Relaxed point defects in NaZr2N3 (P-3m1)

Each is one defect in a periodic cell, named by the atoms that it adds and removes. Nearby atoms may have rearranged, and its site needn't be the most stable one. Unless it was free, the lattice is the bulk crystal's, which may come from another functional.

One interstitial He atom (HeN27Na9Zr18), relaxed in r2SCAN with the lattice free:
55
Lattice="-4.9215 -8.5242 0 -4.9215 8.5242 0 0 -5.6828 -8.3944" pbc="T T T"
Na -4.921 -8.525 -8.386
Na -6.562 -5.683 -8.386
Na -3.281 -5.683 -8.386
Na -4.921 -2.843 -8.383
Na -6.563 0.001 -8.383
Na -3.279 0.001 -8.383
He -4.921 -12.313 -8.069
N -4.921 -10.402 -6.577
N -6.562 -7.577 -6.605
N -3.281 -7.577 -6.605
N -8.189 -4.744 -6.577
N -4.921 -4.736 -6.605
N -1.654 -4.744 -6.577
N -6.56 -1.893 -6.605
N -3.283 -1.893 -6.605
N -4.921 0.945 -6.605
Zr -4.921 -12.313 -5.605
Zr -6.56 -9.469 -5.622
Zr -3.283 -9.469 -5.622
Zr -8.2 -6.629 -5.622
Zr -4.921 -6.63 -5.636
Zr -1.643 -6.629 -5.622
Zr -6.561 -3.792 -5.622
Zr -3.281 -3.792 -5.622
Zr -4.921 -0.947 -5.629
N -4.921 -8.53 -4.195
N -6.567 -5.68 -4.195
N -3.276 -5.68 -4.195
N -8.206 -2.843 -4.185
N -4.921 -2.838 -4.186
N -1.637 -2.843 -4.185
N -6.559 -0.001 -4.186
N -3.284 -0.001 -4.186
N -4.921 2.845 -4.185
Zr -4.921 -4.735 -2.77
Zr -8.201 0.947 -2.77
Zr -1.641 0.947 -2.77
Zr -6.56 3.789 -2.754
Zr -3.283 3.789 -2.754
Zr -4.921 6.628 -2.754
Zr -6.562 -1.894 -2.748
Zr -3.281 -1.894 -2.748
Zr -4.921 0.947 -2.748
N -4.921 -6.63 -1.865
N -6.563 -3.79 -1.774
N -3.28 -3.79 -1.774
N -8.205 -0.947 -1.774
N -4.921 -0.947 -1.771
N -1.638 -0.947 -1.774
N -6.563 1.896 -1.774
N -3.28 1.896 -1.774
N -4.921 4.736 -1.772
Na -8.099 2.901 -0.004
Na -1.744 2.901 -0.004
Na -4.921 8.405 -0.004
